Relaxed structures from a DFT study of these cases:
- a Ga dangling bond (backed by three N) with added Cl near the interface of Al2SiO5 on GaN(0001)
- a Ga dangling bond (backed by three N) near the interface of Al2SiO5 on GaN(0001)

They can include metastable forms and reference structures, such as a clean host or a free molecule. Learned potentials proposed many of the starting structures, and made any amorphous part.

A periodic cell (Al30ClGa75H3N75O76Si15, charge +2), relaxed in r2SCAN:
275
Lattice="11.4785 0 0 -0.4415 11.47 0 0.5053 -0.5656 23.5528" pbc="T T T"
N 3.584 0.924 0.019
N 10.27 7.838 0.04
N 0.987 10.13 0.033
N 0.468 1.661 0.064
N 2.698 3.963 0.075
N 8.069 5.55 0.075
N 7.231 8.607 0.056
N 9.376 10.868 0.08
Ga 8.451 0.708 0.525
Ga 5.378 1.495 0.488
Ga 3.631 7.533 0.534
Ga 7.565 3.74 0.567
Ga 4.504 4.513 0.574
Ga 1.404 5.288 0.604
Ga 9.878 5.995 0.586
Ga 6.696 6.824 0.631
Ga 0.572 8.325 0.637
Ga 5.838 9.834 0.567
Ga 2.809 10.557 0.582
Ga 2.244 2.195 0.682
Ga 10.695 3.009 0.652
Ga 8.94 9.076 0.72
Ga -0.335 11.377 0.715
N 8.458 0.694 2.495
N 5.385 1.459 2.469
N 7.584 3.754 2.524
N 4.5 4.509 2.544
N 3.603 7.571 2.525
N 5.833 9.893 2.528
N 2.746 10.63 2.545
N 2.285 2.205 2.606
N 10.683 2.994 2.594
N 1.415 5.306 2.562
N 9.817 6.049 2.554
N 6.711 6.822 2.584
N 0.548 8.341 2.574
N 8.938 9.11 2.638
N -0.356 11.39 2.634
Ga 6.697 0.202 3.162
Ga 3.633 0.939 3.183
Ga 0.522 1.716 3.237
Ga 8.902 2.483 3.163
Ga 5.818 3.241 3.157
Ga 2.737 4.012 3.179
Ga 11.135 4.784 3.202
Ga 8.039 5.54 3.17
Ga 4.931 6.3 3.16
Ga 1.869 7.071 3.214
Ga 10.264 7.824 3.217
Ga 7.145 8.608 3.193
Ga 4.063 9.351 3.163
Ga 0.993 10.123 3.218
Ga 9.341 10.909 3.219
N 6.697 0.212 5.126
N 3.614 0.958 5.148
N 8.909 2.495 5.123
N 5.813 3.255 5.12
N 2.725 4.018 5.144
N 8.032 5.551 5.132
N 4.924 6.314 5.123
N 4.05 9.373 5.133
N 0.527 1.728 5.186
N 11.13 4.79 5.153
N 1.849 7.088 5.167
N 10.249 7.856 5.176
N 7.137 8.622 5.154
N 0.972 10.143 5.172
N 9.347 10.921 5.171
Ga 7.577 3.764 5.745
Ga 6.686 6.822 5.735
Ga 11.566 -0.056 5.794
Ga 8.457 0.728 5.765
Ga 5.37 1.484 5.768
Ga 2.298 2.241 5.796
Ga 10.672 3.008 5.766
Ga 4.489 4.535 5.756
Ga 1.417 5.301 5.781
Ga 9.8 6.06 5.756
Ga 3.62 7.591 5.78
Ga 0.541 8.367 5.806
Ga 8.905 9.13 5.768
Ga 5.803 9.899 5.759
Ga 2.738 10.648 5.795
N 8.459 0.748 7.725
N 5.356 1.497 7.728
N 10.675 3.023 7.724
N 7.571 3.773 7.707
N 4.477 4.545 7.717
N 1.414 5.32 7.737
N 9.805 6.076 7.711
N 6.673 6.828 7.694
N 3.611 7.597 7.738
N 5.788 9.914 7.723
N 11.558 -0.041 7.766
N 2.29 2.25 7.779
N 0.538 8.396 7.779
N 8.895 9.151 7.754
N 2.721 10.656 7.767
Ga 6.688 0.235 8.325
Ga 8.915 2.533 8.348
Ga 5.795 3.286 8.344
Ga 11.136 4.802 8.34
Ga 8.02 5.57 8.277
Ga 10.243 7.859 8.302
Ga 7.093 8.611 8.284
Ga 9.339 10.962 8.333
Ga 3.613 0.958 8.395
Ga 0.507 1.753 8.368
Ga 2.728 4.054 8.386
Ga 4.916 6.312 8.373
Ga 1.857 7.095 8.39
Ga 4.033 9.366 8.393
Ga 0.967 10.186 8.437
N 8.038 5.59 10.208
N 6.687 0.258 10.271
N 0.484 1.762 10.34
N 8.931 2.561 10.322
N 5.787 3.304 10.307
N 11.141 4.823 10.296
N 4.913 6.297 10.339
N 1.834 7.118 10.348
N 10.219 7.892 10.292
N 7.085 8.609 10.26
N 9.301 10.975 10.348
N 3.61 0.948 10.386
N 2.707 4.074 10.37
N 4.035 9.34 10.353
N 0.948 10.232 10.456
Ga 8.844 9.157 10.611
Ga 7.567 3.843 10.829
Ga 9.79 6.086 10.812
Ga 8.41 0.8 10.915
Ga 5.374 1.51 10.907
Ga 2.269 2.266 10.861
Ga 6.686 6.805 10.866
Ga 0.518 8.403 10.904
Ga 5.789 9.926 10.858
Ga 11.49 0.015 11.019
Ga 10.688 3.076 10.971
Ga 4.47 4.548 11.036
Ga 1.385 5.356 11.003
Ga 3.61 7.562 11.069
Ga 2.778 10.619 11.099
O 6.062 10.2 12.608
O 2.23 2.148 12.726
O 7.537 3.867 12.703
O 9.77 5.807 12.651
O 6.892 6.475 12.652
O 0.353 8.335 12.711
O 8.321 1.163 12.802
O 5.444 1.778 12.794
O 3.577 7.064 12.83
O 11.088 0.483 12.889
O 11.105 3.233 12.875
O 4.178 4.137 12.917
O 1.133 5.5 12.924
O 3.201 10.267 12.876
Cl 9.062 9.057 13.028
Al 7.065 2.297 13.4
Al 0.643 1.879 13.512
Al 8.217 5.389 13.474
Al 3.844 2.163 13.58
Al 11.013 4.898 13.574
Al 2.351 6.441 13.835
Al 9.557 0.463 13.859
O 8.242 10.231 13.92
Si 6.415 9.992 14.114
Si 0.568 8.698 14.223
Al 6.35 6.968 14.269
Si 2.776 10.703 14.359
O 3.37 0.802 14.548
Si 4.372 4.622 14.47
O 1.197 10.164 14.463
O 9.252 4.439 14.66
O 8.065 6.774 14.714
O 6.002 8.576 14.686
O 5.646 5.481 14.823
O 1.602 7.611 14.952
O 7.164 2.472 15.07
O 4.135 3.124 15.124
O 3.07 5.398 15.138
O 10.764 8.133 15.095
O 6.576 -0.323 15.158
O 0.763 1.744 15.192
O 11.32 5.481 15.375
O 9.689 0.816 15.496
Al 9.13 7.738 15.679
O 3.536 10.246 15.807
Si 9.899 4.886 16.051
Al 0.436 6.997 16.271
O 8.572 9.21 16.328
Al 5.646 -0.373 16.642
Al 1.059 0.815 16.566
Si 6.707 2.432 16.57
O 5.333 1.504 16.79
Al 3.646 2.402 16.79
O 9.389 6.279 16.835
O 0.749 10.561 16.919
O 1.848 3.517 17.024
O 10.219 3.616 16.979
Al 2.87 5.057 17.022
Al 9.477 1.234 17.114
O 6.679 3.88 17.231
O 2.701 0.966 17.265
O 1.584 6.243 17.376
Al 2.678 10.636 17.38
O 7.756 1.537 17.511
O 11.279 8.063 17.557
O 4.096 3.886 17.736
O 3.944 6.605 17.715
O 6.55 10.107 17.746
Al 0.309 3.268 17.768
O 6.723 6.781 17.8
Si 8.148 9.667 17.798
O 11.303 1.395 17.871
Si 0.432 9.418 18.06
O 9.408 -0.333 18.199
O 2.082 9.091 18.238
O 4.243 10.816 18.181
Al 8.387 6.683 18.394
Al 2.477 7.356 18.488
Al 5.63 4.09 18.609
Si 5.331 6.901 18.581
O 8.499 8.432 18.781
Al 5.452 10.079 19.225
Al 10.757 0.15 19.296
O 9.209 2.468 19.305
O 11.413 4.019 19.307
O 8.912 5.239 19.254
O 4.95 8.32 19.288
O 11.245 10.198 19.263
Al 7.557 1.711 19.396
O 6.23 2.807 19.633
O 5.4 5.573 19.579
Si 9.798 3.984 19.658
O 7.107 0.06 19.951
O 2.063 6.942 20.059
O 10.676 0.886 20.939
O 5.346 10.031 21.083
O 1.746 -0.387 21.295
O 7.701 1.972 21.317
O 1.444 2.539 21.286
O 10.07 3.73 21.292
O 2.332 4.717 21.29
O 9.366 7.304 21.265
O 6.366 7.491 21.329
O 8.042 9.846 21.331
O 4.63 2.629 21.4
O 0.22 5.984 21.43
O 0.235 8.621 21.437
O 2.925 9.031 21.353
Si 6.261 2.937 21.521
Al 0.456 4.204 21.483
O 6.73 4.477 21.494
Al 5.685 5.866 21.536
Si 2.445 6.34 21.498
O 4.069 6.676 21.496
Al 4.605 8.441 21.536
Si 6.759 10.793 21.483
Al 9.443 2.086 21.644
Al 7.928 8.138 21.727
Al 0.852 0.98 21.769
Al 3.06 3.199 21.782
Si 10.857 7.293 21.83
Si 1.514 9.575 21.811
H 4.038 0.358 22.551
H 8.522 4.986 22.608
H 9.882 10.231 22.613
N 7.179 -0.343 23.251
N 6.323 2.688 23.406
N 2.308 6.517 23.352
N 9.458 1.917 23.494
N 11.687 4.156 23.472
N 5.476 5.715 23.529
N 4.625 8.737 23.491

A periodic cell (Al30ClGa75H3N75O76Si15, charge +2), relaxed in r2SCAN:
275
Lattice="11.4785 0 0 -0.4415 11.47 0 0.5053 -0.5656 23.5528" pbc="T T T"
N 3.569 0.925 0.034
N 0.975 10.137 0.049
N 0.454 1.667 0.081
N 2.683 3.968 0.089
N 8.059 5.556 0.09
N 10.266 7.85 0.07
N 7.222 8.606 0.064
N 9.364 10.871 0.093
Ga 8.441 0.724 0.504
Ga 5.367 1.494 0.49
Ga 3.619 7.533 0.539
Ga 7.557 3.736 0.553
Ga 4.494 4.517 0.575
Ga 1.403 5.301 0.629
Ga 9.862 6.008 0.613
Ga 6.679 6.826 0.633
Ga 5.832 9.836 0.57
Ga 2.795 10.558 0.596
Ga 2.229 2.198 0.691
Ga 10.673 3.012 0.657
Ga 0.569 8.332 0.661
Ga 8.922 9.081 0.736
Ga -0.35 11.38 0.727
N 8.444 0.689 2.493
N 5.37 1.448 2.479
N 7.574 3.746 2.526
N 3.587 7.562 2.543
N 5.82 9.883 2.542
N 2.266 2.195 2.62
N 10.665 2.985 2.608
N 4.485 4.5 2.552
N 1.401 5.298 2.591
N 9.802 6.045 2.582
N 6.699 6.813 2.597
N 0.532 8.334 2.603
N 2.725 10.619 2.566
N 8.922 9.102 2.66
N -0.374 11.378 2.651
Ga 6.686 0.192 3.165
Ga 3.617 0.928 3.189
Ga 0.503 1.702 3.247
Ga 8.883 2.47 3.17
Ga 5.806 3.231 3.153
Ga 2.726 3.999 3.185
Ga 11.116 4.772 3.217
Ga 8.024 5.53 3.181
Ga 4.918 6.288 3.162
Ga 1.854 7.065 3.234
Ga 10.247 7.818 3.241
Ga 7.128 8.598 3.207
Ga 4.049 9.342 3.17
Ga 0.972 10.114 3.242
Ga 9.321 10.902 3.231
N 6.68 0.191 5.137
N 8.888 2.468 5.137
N 5.799 3.235 5.122
N 4.912 6.292 5.129
N 4.028 9.354 5.146
N 3.593 0.933 5.158
N 0.502 1.692 5.205
N 2.71 3.988 5.152
N 11.106 4.766 5.178
N 8.023 5.533 5.156
N 1.826 7.069 5.197
N 10.229 7.837 5.212
N 7.119 8.603 5.177
N 0.941 10.116 5.208
N 9.322 10.896 5.194
Ga 7.561 3.743 5.75
Ga 11.53 -0.087 5.833
Ga 8.437 0.702 5.788
Ga 5.351 1.464 5.763
Ga 2.274 2.211 5.8
Ga 10.652 2.976 5.774
Ga 4.475 4.512 5.755
Ga 1.403 5.268 5.781
Ga 9.787 6.043 5.788
Ga 6.67 6.801 5.75
Ga 3.61 7.566 5.776
Ga 0.515 8.34 5.845
Ga 8.882 9.109 5.795
Ga 5.781 9.88 5.771
Ga 2.711 10.624 5.802
N 5.328 1.474 7.724
N 10.656 2.974 7.734
N 7.559 3.749 7.715
N 4.463 4.515 7.718
N 1.407 5.264 7.735
N 6.663 6.801 7.712
N 3.604 7.556 7.732
N 5.754 9.887 7.743
N 11.502 -0.102 7.824
N 8.434 0.71 7.757
N 2.256 2.201 7.782
N 9.805 6.059 7.779
N 8.867 9.113 7.798
N 2.679 10.62 7.781
N 0.503 8.346 7.857
Ga 6.652 0.214 8.328
Ga 5.781 3.259 8.34
Ga 11.138 4.741 8.337
Ga 8.004 5.542 8.294
Ga 7.071 8.585 8.321
Ga 3.59 0.924 8.39
Ga 0.479 1.694 8.39
Ga 8.893 2.503 8.353
Ga 2.723 3.995 8.38
Ga 4.908 6.276 8.385
Ga 1.863 7.029 8.373
Ga 10.19 7.858 8.361
Ga 3.988 9.325 8.377
Ga 9.276 10.9 8.427
Ga 0.936 10.147 8.48
N 8.044 5.571 10.228
N 6.919 8.587 10.248
N 6.631 0.242 10.281
N 8.911 2.581 10.328
N 5.78 3.279 10.296
N 11.196 4.681 10.291
N 1.931 6.982 10.307
N 3.594 0.91 10.372
N 0.464 1.649 10.365
N 2.726 3.98 10.358
N 4.935 6.239 10.354
N 3.894 9.278 10.355
N 9.181 10.986 10.439
N 10.423 7.667 10.513
N 0.917 10.164 10.526
Ga 9.816 5.834 10.847
Ga 5.568 9.935 10.82
Ga 5.336 1.51 10.921
Ga 2.248 2.194 10.878
Ga 7.531 3.834 10.857
Ga 6.69 6.78 10.898
Ga 8.347 0.887 10.953
Ga 10.693 2.965 10.996
Ga 4.467 4.501 11.046
Ga 1.431 5.256 10.978
Ga 0.768 8.303 10.963
Ga 11.421 -0.082 11.083
Ga 3.646 7.47 11.114
Ga 2.743 10.63 11.141
Ga 8.116 9.63 11.207
Cl 9.722 8.342 12.013
O 6.566 10.084 12.389
O 2.256 2.075 12.739
O 7.55 3.826 12.708
O 9.813 5.564 12.698
O 6.935 6.443 12.679
O 5.474 1.789 12.787
O 1.05 8.121 12.772
O 3.546 10.459 12.835
O 11.111 0.353 12.932
O 8.349 1.072 12.853
O 11.122 3.114 12.893
O 4.189 4.142 12.922
O 1.216 5.41 12.879
O 3.617 7.038 12.889
Al 7.11 2.255 13.429
Al 0.661 1.756 13.529
Al 11.177 4.78 13.524
Al 8.218 5.379 13.523
Al 3.888 2.243 13.597
Al 2.226 6.586 13.815
Al 9.561 0.227 13.922
O 8.352 10.004 13.949
Si 6.644 10.019 14.038
Si 0.696 8.781 14.211
Al 6.427 7.035 14.294
O 1.489 10.171 14.341
Si 3.018 10.782 14.336
Si 4.348 4.736 14.463
O 5.975 8.655 14.512
O 10.637 8.823 14.545
O 3.512 0.877 14.607
O 8.204 7.06 14.635
O 5.645 5.575 14.819
O 8.792 4.474 14.909
O 6.582 -0.308 15.015
Al 8.994 8.591 14.977
O 7.171 2.408 15.088
O 4.159 3.223 15.137
O 3.023 5.479 15.114
O 1.287 7.512 15.106
O 0.824 1.715 15.194
O 11.228 5.254 15.277
O 9.732 0.777 15.502
O 3.683 10.267 15.792
Si 9.801 4.764 16.064
Al 0.164 6.749 16.449
O 8.685 9.363 16.423
Al 5.727 -0.388 16.589
Al 1.134 0.857 16.601
Si 6.738 2.448 16.585
O 5.388 1.493 16.789
Al 3.729 2.382 16.762
O 0.841 10.588 16.802
O 10.155 3.383 16.892
O 1.797 3.516 16.998
Al 2.824 5.031 17.002
O 9.733 6.132 16.97
Al 9.549 1.399 17.061
O 6.649 3.9 17.223
O 2.771 0.978 17.285
O 11.208 8.179 17.348
Al 2.743 10.636 17.341
O 1.505 6.173 17.44
O 7.819 1.608 17.534
O 4.063 3.869 17.748
O 3.928 6.592 17.682
O 6.751 6.791 17.703
O 6.586 10.16 17.721
Al 0.28 3.262 17.767
O 11.369 1.403 17.905
Si 0.461 9.447 17.918
Si 8.198 9.748 17.862
O 2.091 9.061 18.136
O 4.283 10.816 18.157
O 9.407 -0.249 18.286
Al 8.457 6.735 18.25
Si 5.361 6.906 18.502
Al 2.464 7.335 18.451
Al 5.61 4.091 18.608
O 8.484 8.458 18.802
O 11.337 4.113 19.223
O 5.002 8.321 19.22
Al 5.474 10.076 19.199
O 11.323 10.219 19.158
Al 10.81 0.155 19.284
O 8.833 5.302 19.273
Al 7.563 1.715 19.4
O 9.188 2.537 19.437
O 5.423 5.602 19.541
O 6.218 2.805 19.634
Si 9.762 4.084 19.686
O 7.104 0.061 19.956
O 2.064 6.978 20.043
O 10.691 0.899 20.928
O 5.342 10.02 21.071
O 1.737 -0.367 21.312
O 7.67 1.965 21.343
O 1.415 2.569 21.315
O 10.1 3.811 21.315
O 2.321 4.733 21.302
O 9.372 7.291 21.304
O 4.608 2.624 21.407
O 6.341 7.505 21.355
O 2.913 9.042 21.374
O 8.036 9.844 21.35
Si 6.24 2.933 21.514
O 6.693 4.478 21.501
Al 5.663 5.878 21.507
O 0.285 6.036 21.476
Si 2.405 6.362 21.49
O 4.044 6.685 21.496
O 0.207 8.66 21.454
Si 6.748 10.79 21.481
Al 9.438 2.132 21.566
Al 0.455 4.236 21.558
Al 4.595 8.446 21.556
Al 7.92 8.131 21.719
Al 0.836 0.997 21.782
Al 3.047 3.213 21.791
Si 1.503 9.594 21.822
Si 10.86 7.32 21.862
H 4.019 0.356 22.566
H 8.525 5.003 22.622
H 9.875 10.226 22.627
N 7.164 -0.346 23.256
N 6.305 2.69 23.418
N 2.303 6.527 23.375
N 9.454 1.932 23.454
N 11.679 4.174 23.516
N 5.461 5.719 23.535
N 4.613 8.742 23.511

A periodic cell (Al30ClGa75H3N75O76Si15, charge +1, net moment 1 μB), relaxed in r2SCAN:
275
Lattice="11.4785 0 0 -0.4415 11.47 0 0.5053 -0.5656 23.5528" pbc="T T T"
N 3.587 0.923 0.02
N 10.279 7.838 0.046
N 7.236 8.607 0.044
N 0.993 10.13 0.034
N 0.471 1.66 0.064
N 2.7 3.961 0.075
N 8.072 5.55 0.075
N 9.381 10.868 0.076
Ga 8.456 0.712 0.516
Ga 5.381 1.494 0.493
Ga 3.635 7.532 0.532
Ga 10.693 3.008 0.644
Ga 7.567 3.737 0.563
Ga 4.505 4.515 0.579
Ga 1.405 5.285 0.604
Ga 9.882 5.992 0.585
Ga 6.699 6.826 0.624
Ga 0.581 8.324 0.642
Ga 5.844 9.832 0.562
Ga 2.816 10.554 0.582
Ga 2.247 2.193 0.683
Ga 8.941 9.075 0.716
Ga -0.331 11.375 0.715
N 8.465 0.69 2.487
N 5.391 1.453 2.471
N 7.589 3.746 2.519
N 4.505 4.504 2.545
N 3.611 7.566 2.522
N 5.84 9.887 2.523
N 2.754 10.624 2.544
N 2.291 2.198 2.606
N 10.688 2.986 2.587
N 1.422 5.298 2.561
N 9.824 6.041 2.55
N 6.717 6.816 2.577
N 0.558 8.336 2.575
N 8.944 9.104 2.631
N -0.349 11.383 2.63
Ga 6.705 0.195 3.162
Ga 3.639 0.931 3.188
Ga 0.527 1.709 3.237
Ga 8.908 2.476 3.163
Ga 5.824 3.235 3.159
Ga 2.744 4.005 3.182
Ga 11.141 4.774 3.2
Ga 8.045 5.533 3.167
Ga 4.939 6.294 3.162
Ga 1.879 7.063 3.215
Ga 10.271 7.817 3.214
Ga 7.151 8.601 3.192
Ga 4.071 9.344 3.165
Ga 1.002 10.118 3.22
Ga 9.348 10.902 3.216
N 6.707 0.2 5.122
N 3.623 0.946 5.149
N 8.917 2.483 5.119
N 5.822 3.243 5.118
N 2.735 4.004 5.143
N 11.139 4.774 5.147
N 8.04 5.538 5.125
N 4.934 6.302 5.122
N 7.146 8.61 5.146
N 4.06 9.362 5.131
N 0.535 1.715 5.183
N 1.862 7.074 5.163
N 10.26 7.843 5.167
N 0.984 10.134 5.168
N 9.357 10.91 5.163
Ga 7.587 3.752 5.748
Ga 6.697 6.811 5.738
Ga 11.574 -0.07 5.799
Ga 8.468 0.713 5.769
Ga 5.38 1.47 5.773
Ga 2.306 2.227 5.803
Ga 10.681 2.994 5.769
Ga 4.499 4.523 5.761
Ga 1.426 5.287 5.782
Ga 9.81 6.046 5.751
Ga 3.632 7.581 5.784
Ga 0.553 8.355 5.803
Ga 8.915 9.117 5.766
Ga 5.814 9.886 5.765
Ga 2.748 10.634 5.804
N 8.471 0.727 7.722
N 5.367 1.48 7.728
N 10.686 3.002 7.722
N 7.582 3.755 7.704
N 4.488 4.528 7.718
N 1.427 5.3 7.732
N 9.817 6.053 7.697
N 6.687 6.813 7.69
N 3.627 7.583 7.737
N 8.911 9.13 7.733
N 5.802 9.897 7.722
N 11.568 -0.062 7.763
N 2.299 2.231 7.78
N 0.559 8.38 7.763
N 2.735 10.637 7.772
Ga 6.701 0.215 8.334
Ga 11.147 4.782 8.341
Ga 8.034 5.553 8.279
Ga 10.262 7.84 8.291
Ga 7.116 8.597 8.296
Ga 9.347 10.932 8.347
Ga 3.625 0.94 8.405
Ga 0.515 1.729 8.377
Ga 8.925 2.512 8.353
Ga 5.807 3.269 8.351
Ga 2.738 4.035 8.393
Ga 4.93 6.296 8.377
Ga 1.872 7.076 8.388
Ga 4.052 9.35 8.409
Ga 0.977 10.165 8.446
N 8.052 5.569 10.206
N 10.262 7.854 10.241
N 6.698 0.239 10.272
N 0.492 1.734 10.344
N 8.939 2.538 10.319
N 5.799 3.285 10.309
N 11.155 4.796 10.291
N 4.928 6.278 10.336
N 1.856 7.088 10.334
N 7.107 8.591 10.251
N 9.31 10.945 10.334
N 3.621 0.928 10.389
N 2.718 4.048 10.372
N 4.055 9.322 10.368
N 0.957 10.207 10.463
Ga 8.877 9.114 10.687
Ga 7.581 3.823 10.838
Ga 9.809 6.072 10.806
Ga 8.426 0.769 10.925
Ga 5.388 1.488 10.918
Ga 2.276 2.239 10.871
Ga 6.703 6.795 10.864
Ga 0.533 8.37 10.907
Ga 5.82 9.903 10.893
Ga 11.485 -0.015 11.035
Ga 10.695 3.053 10.974
Ga 4.482 4.531 11.041
Ga 1.396 5.334 11.006
Ga 3.622 7.54 11.072
Ga 2.788 10.597 11.113
O 9.773 5.751 12.636
O 6.87 6.437 12.645
O 6.092 10.214 12.624
O 2.233 2.11 12.733
O 7.542 3.845 12.709
O 0.632 8.246 12.722
O 8.348 1.156 12.794
O 5.451 1.774 12.798
O 3.592 7.033 12.832
O 11.088 0.449 12.895
O 11.112 3.209 12.871
O 4.175 4.121 12.918
O 1.138 5.471 12.925
Cl 9.199 8.847 12.854
O 3.209 10.289 12.895
Al 7.084 2.267 13.404
Al 0.629 1.847 13.514
Al 8.212 5.378 13.47
Al 3.852 2.168 13.588
Al 11.015 4.87 13.573
Al 2.319 6.478 13.825
Al 9.528 0.347 13.869
Si 6.48 10.025 14.141
Al 6.34 6.992 14.25
Si 0.61 8.709 14.224
O 8.145 10.322 14.192
Si 2.782 10.721 14.378
Si 4.352 4.643 14.465
O 1.193 10.194 14.469
O 3.402 0.816 14.585
O 9.253 4.435 14.671
O 8.054 6.762 14.698
O 6.009 8.596 14.688
O 5.618 5.51 14.823
O 1.625 7.635 15.008
O 7.162 2.454 15.078
O 4.13 3.143 15.132
O 3.04 5.405 15.13
O 10.782 8.157 15.068
O 6.436 -0.302 15.15
O 0.805 1.767 15.194
O 11.317 5.503 15.363
O 9.761 0.864 15.474
Al 9.12 7.785 15.593
O 3.491 10.245 15.845
Si 9.896 4.922 16.051
Al 0.422 7.013 16.272
O 8.61 9.167 16.428
Al 5.584 -0.372 16.645
Al 1.042 0.834 16.572
Si 6.703 2.43 16.575
O 5.323 1.52 16.828
Al 3.635 2.411 16.788
O 9.383 6.325 16.809
O 0.722 10.579 16.939
O 1.831 3.527 17.044
O 10.221 3.694 17.027
Al 2.851 5.067 17.008
Al 9.461 1.164 17.091
O 6.679 3.88 17.235
O 2.682 0.981 17.288
O 1.561 6.243 17.387
Al 2.644 10.649 17.407
O 7.771 1.548 17.521
O 11.266 8.07 17.565
O 4.083 3.902 17.732
O 3.927 6.621 17.716
Al 0.292 3.293 17.789
O 6.704 6.792 17.789
O 6.535 10.103 17.763
O 11.271 1.408 17.88
Si 8.125 9.646 17.855
Si 0.409 9.426 18.07
O 9.392 -0.341 18.224
O 4.217 10.821 18.205
O 2.057 9.102 18.258
Al 8.378 6.705 18.358
Al 2.456 7.362 18.484
Al 5.619 4.095 18.601
Si 5.317 6.908 18.577
O 8.443 8.428 18.872
O 8.914 5.274 19.245
Al 5.438 10.082 19.231
Al 10.75 0.163 19.3
O 4.941 8.321 19.305
O 11.223 10.2 19.279
Al 7.546 1.72 19.399
O 9.187 2.497 19.375
O 11.413 4.022 19.352
O 6.217 2.814 19.635
O 5.394 5.579 19.575
Si 9.785 4.019 19.674
O 7.104 0.066 19.954
O 2.067 6.952 20.062
O 10.675 0.901 20.94
O 5.35 10.034 21.089
O 1.744 -0.384 21.297
O 7.677 1.964 21.332
O 1.444 2.537 21.287
O 10.052 3.774 21.313
O 2.337 4.714 21.282
O 9.379 7.297 21.282
O 6.366 7.49 21.331
O 8.047 9.856 21.34
O 4.623 2.61 21.406
O 0.252 5.997 21.443
O 0.24 8.627 21.442
O 2.931 9.044 21.353
Si 6.25 2.933 21.525
Al 0.455 4.206 21.465
O 6.718 4.474 21.495
Al 5.68 5.868 21.53
Si 2.436 6.337 21.498
O 4.063 6.676 21.5
Al 4.607 8.438 21.526
Si 6.76 10.801 21.486
Al 9.43 2.112 21.614
Al 7.934 8.14 21.706
Al 0.847 0.982 21.771
Al 3.058 3.196 21.784
Si 10.869 7.297 21.84
Si 1.519 9.579 21.813
H 4.044 0.359 22.552
H 8.532 4.986 22.607
H 9.887 10.231 22.609
N 7.18 -0.342 23.254
N 6.319 2.69 23.413
N 2.312 6.514 23.355
N 9.458 1.921 23.475
N 11.691 4.154 23.467
N 5.478 5.714 23.527
N 4.629 8.735 23.487
